Relaxed surfaces of MgNiSi (P63mc)

Miller indices refer to the conventional cell with roughly a = 4.0 Å, c = 6.2 Å. A slab's termination, or an adsorbate's site, needn't be the most stable one. Unless it was free, the lattice is the bulk crystal's, which may come from another functional.

A (0001) slab (4 Mg, 4 Ni and 4 Si atoms), relaxed in RPBE with the first 8 atoms held:
12
Lattice="4.1025 0 0 -2.0513 3.5529 0 0 0 24.9677" pbc="T T F"
Si 0 2.369 6.169
Ni 2.051 1.184 6.486
Mg 0 0 7.525
Si 2.051 1.184 8.927
Ni 0 2.369 9.177
Mg 0 0 10.525
Si 0 2.369 11.943
Ni 2.051 1.184 12.193
Mg 0 0 13.533
Si 2.051 1.184 15.05
Ni 0 2.369 15.162
Mg 0 0 16.492

A (0001) slab with H added as an adsorbate (1 H, 12 Mg, 12 Ni and 12 Si atoms), relaxed in RPBE with the first 24 atoms held:
37
Lattice="0 7.1058 0 -6.1538 3.5529 0 0 0 24.9677" pbc="T T F"
Si -4.103 2.369 6.169
Si 0 2.369 6.169
Si -2.051 5.922 6.169
Ni -2.051 1.184 6.486
Ni -4.103 4.737 6.486
Ni 0 4.737 6.486
Mg 0 0 7.525
Mg -2.051 3.553 7.525
Mg -4.103 7.106 7.525
Si -2.051 1.184 8.927
Si -4.103 4.737 8.927
Si 0 4.737 8.927
Ni -4.103 2.369 9.177
Ni 0 2.369 9.177
Ni -2.051 5.922 9.177
Mg 0 0 10.525
Mg -2.051 3.553 10.525
Mg -4.103 7.106 10.525
Si -4.103 2.369 11.943
Si 0 2.369 11.943
Si -2.051 5.922 11.943
Ni -2.051 1.184 12.193
Ni -4.103 4.737 12.193
Ni 0 4.737 12.193
Mg -0.021 0.022 13.545
Mg -2.02 3.524 13.543
Mg -4.109 7.116 13.547
Si -4.108 4.739 14.958
Si -0.006 4.73 15.028
Si -2.034 1.2 15.097
Ni -2.055 5.93 15.15
Ni -4.104 9.472 15.153
Ni -6.151 5.926 15.575
Mg -2.113 3.609 16.508
Mg -4.077 7.104 16.529
Mg -6.121 10.619 16.517
H -5.816 5.93 17.128

A (0001) slab with H added as an adsorbate (1 H, 12 Mg, 12 Ni and 12 Si atoms), relaxed in RPBE with the first 24 atoms held:
37
Lattice="0 7.1058 0 -6.1538 3.5529 0 0 0 24.9677" pbc="T T F"
Si -4.103 2.369 6.169
Si 0 2.369 6.169
Si -2.051 5.922 6.169
Ni -2.051 1.184 6.486
Ni -4.103 4.737 6.486
Ni 0 4.737 6.486
Mg 0 0 7.525
Mg -2.051 3.553 7.525
Mg -4.103 7.106 7.525
Si -2.051 1.184 8.927
Si -4.103 4.737 8.927
Si 0 4.737 8.927
Ni -4.103 2.369 9.177
Ni 0 2.369 9.177
Ni -2.051 5.922 9.177
Mg 0 0 10.525
Mg -2.051 3.553 10.525
Mg -4.103 7.106 10.525
Si -4.103 2.369 11.943
Si 0 2.369 11.943
Si -2.051 5.922 11.943
Ni -2.051 1.184 12.193
Ni -4.103 4.737 12.193
Ni 0 4.737 12.193
Mg 0 0 13.523
Mg -2.051 3.553 13.469
Mg -4.103 7.106 13.469
Si -2.045 1.181 14.945
Si -4.109 4.734 14.945
Si 0 4.744 14.945
Ni -4.091 2.362 14.963
Ni 0 2.382 14.963
Ni -2.063 5.915 14.963
Mg -2.051 3.553 16.354
Mg -4.103 7.106 16.354
Mg 0 0 16.603
H 0 0 18.362

A (0001) slab with H added as an adsorbate (1 H, 12 Mg, 12 Ni and 12 Si atoms), relaxed in RPBE with the first 21 atoms held:
37
Lattice="0 7.1058 0 -6.1538 3.5529 0 0 0 24.9677" pbc="T T F"
Mg 0 0 5.971
Mg -2.051 3.553 5.971
Mg -4.103 7.106 5.971
Ni -4.103 2.369 7.301
Ni 0 2.369 7.301
Ni -2.051 5.922 7.301
Si -2.051 1.184 7.413
Si -4.103 4.737 7.413
Si 0 4.737 7.413
Mg 0 0 8.927
Mg -2.051 3.553 8.927
Mg -4.103 7.106 8.927
Ni -2.051 1.184 10.275
Ni -4.103 4.737 10.275
Ni 0 4.737 10.275
Si -4.103 2.369 10.525
Si 0 2.369 10.525
Si -2.051 5.922 10.525
Mg 0 0 11.943
Mg -2.051 3.553 11.943
Mg -4.103 7.106 11.943
Ni 0 2.369 13.075
Ni -4.103 2.369 13.628
Si -4.096 4.734 13.598
Si 0 4.745 13.598
Ni -2.051 5.922 13.628
Si -2.058 8.286 13.598
Mg 0 0.133 15.031
Mg -1.936 3.486 15.031
Mg -4.218 7.039 15.031
Ni -4.048 4.706 16.023
Ni 0 4.8 16.023
Ni -2.105 8.259 16.023
Si -4.103 2.369 16.332
Si -2.051 5.922 16.332
Si 0 2.369 16.693
H 0 2.369 18.206

A (0001) slab with CO added as an adsorbate (1 C, 12 Mg, 12 Ni, 1 O and 12 Si atoms), relaxed in RPBE with the first 24 atoms held:
38
Lattice="0 7.1058 0 -6.1538 3.5529 0 0 0 24.9677" pbc="T T F"
Si -4.103 2.369 6.169
Si 0 2.369 6.169
Si -2.051 5.922 6.169
Ni -2.051 1.184 6.486
Ni -4.103 4.737 6.486
Ni 0 4.737 6.486
Mg 0 0 7.525
Mg -2.051 3.553 7.525
Mg -4.103 7.106 7.525
Si -2.051 1.184 8.927
Si -4.103 4.737 8.927
Si 0 4.737 8.927
Ni -4.103 2.369 9.177
Ni 0 2.369 9.177
Ni -2.051 5.922 9.177
Mg 0 0 10.525
Mg -2.051 3.553 10.525
Mg -4.103 7.106 10.525
Si -4.103 2.369 11.943
Si 0 2.369 11.943
Si -2.051 5.922 11.943
Ni -2.051 1.184 12.193
Ni -4.103 4.737 12.193
Ni 0 4.737 12.193
Mg -6.153 3.552 13.508
Mg -2.053 3.552 13.508
Mg -4.103 7.108 13.508
Si -2.102 1.214 14.973
Ni 0 2.369 15.044
Si -4.103 4.68 14.971
Ni -2.051 5.922 15.044
Si -6.104 8.319 14.972
Ni -4.103 2.369 15.927
Mg -0.134 0.078 16.445
Mg -1.917 3.631 16.445
Mg -4.103 6.951 16.445
C -4.106 2.373 17.686
O -4.108 2.375 18.876

A (0001) slab with CO added as an adsorbate (1 C, 12 Mg, 12 Ni, 1 O and 12 Si atoms), relaxed in RPBE with the first 21 atoms held:
38
Lattice="0 7.1058 0 -6.1538 3.5529 0 0 0 24.9677" pbc="T T F"
Mg 0 0 5.971
Mg -2.051 3.553 5.971
Mg -4.103 7.106 5.971
Ni -4.103 2.369 7.301
Ni 0 2.369 7.301
Ni -2.051 5.922 7.301
Si -2.051 1.184 7.413
Si -4.103 4.737 7.413
Si 0 4.737 7.413
Mg 0 0 8.927
Mg -2.051 3.553 8.927
Mg -4.103 7.106 8.927
Ni -2.051 1.184 10.275
Ni -4.103 4.737 10.275
Ni 0 4.737 10.275
Si -4.103 2.369 10.525
Si 0 2.369 10.525
Si -2.051 5.922 10.525
Mg 0 0 11.943
Mg -2.051 3.553 11.943
Mg -4.103 7.106 11.943
Si -2.052 1.184 13.419
Ni -4.109 2.372 13.379
Ni -6.147 5.925 13.381
Ni -2.051 5.914 13.378
Si -4.102 4.737 13.613
Si 0 4.737 13.613
Mg -0.118 0.067 15.011
Mg -2.052 3.417 15.012
Mg -3.985 7.173 15.011
Ni -4.102 4.737 15.99
Ni 0 4.736 15.99
Si -4.166 2.405 16.363
Si -2.051 5.85 16.364
Si -6.092 5.956 16.363
Ni -2.052 8.29 16.633
C -2.054 1.185 18.423
O -2.049 1.183 19.58

A (0001) slab (12 Mg, 12 Ni and 12 Si atoms), relaxed in RPBE with the first 24 atoms held:
36
Lattice="0 7.1058 0 -6.1538 3.5529 0 0 0 24.9677" pbc="T T F"
Si -4.103 2.369 6.169
Si 0 2.369 6.169
Si -2.051 5.922 6.169
Ni -2.051 1.184 6.486
Ni -4.103 4.737 6.486
Ni 0 4.737 6.486
Mg 0 0 7.525
Mg -2.051 3.553 7.525
Mg -4.103 7.106 7.525
Si -2.051 1.184 8.927
Si -4.103 4.737 8.927
Si 0 4.737 8.927
Ni -4.103 2.369 9.177
Ni 0 2.369 9.177
Ni -2.051 5.922 9.177
Mg 0 0 10.525
Mg -2.051 3.553 10.525
Mg -4.103 7.106 10.525
Si -4.103 2.369 11.943
Si 0 2.369 11.943
Si -2.051 5.922 11.943
Ni -2.051 1.184 12.193
Ni -4.103 4.737 12.193
Ni 0 4.737 12.193
Mg 0 0.001 13.538
Mg -2.05 3.552 13.538
Mg -4.103 7.105 13.538
Si -2.05 1.185 15.058
Si -4.104 4.738 15.058
Si 0 4.736 15.058
Ni -4.103 2.369 15.166
Ni 0 2.369 15.182
Ni -2.051 5.922 15.166
Mg -2.054 3.555 16.494
Mg -4.1 7.108 16.494
Mg 0 7.102 16.494

A (0001) slab (12 Mg, 12 Ni and 12 Si atoms), relaxed in RPBE with the first 21 atoms held:
36
Lattice="0 7.1058 0 -6.1538 3.5529 0 0 0 24.9677" pbc="T T F"
Mg 0 0 5.971
Mg -2.051 3.553 5.971
Mg -4.103 7.106 5.971
Ni -4.103 2.369 7.301
Ni 0 2.369 7.301
Ni -2.051 5.922 7.301
Si -2.051 1.184 7.413
Si -4.103 4.737 7.413
Si 0 4.737 7.413
Mg 0 0 8.927
Mg -2.051 3.553 8.927
Mg -4.103 7.106 8.927
Ni -2.051 1.184 10.275
Ni -4.103 4.737 10.275
Ni 0 4.737 10.275
Si -4.103 2.369 10.525
Si 0 2.369 10.525
Si -2.051 5.922 10.525
Mg 0 0 11.943
Mg -2.051 3.553 11.943
Mg -4.103 7.106 11.943
Ni -4.102 2.368 13.41
Ni 0 2.368 13.411
Ni -2.051 5.922 13.41
Si -2.051 1.184 13.604
Si -4.103 4.737 13.604
Si 0 4.737 13.604
Mg -0.001 0.001 14.984
Mg -2.051 3.551 14.984
Mg -4.101 7.107 14.984
Ni -2.051 1.184 16.027
Ni -4.103 4.737 16.024
Ni 0 4.737 16.024
Si -4.103 2.369 16.353
Si -6.153 5.922 16.353
Si -2.051 5.92 16.353
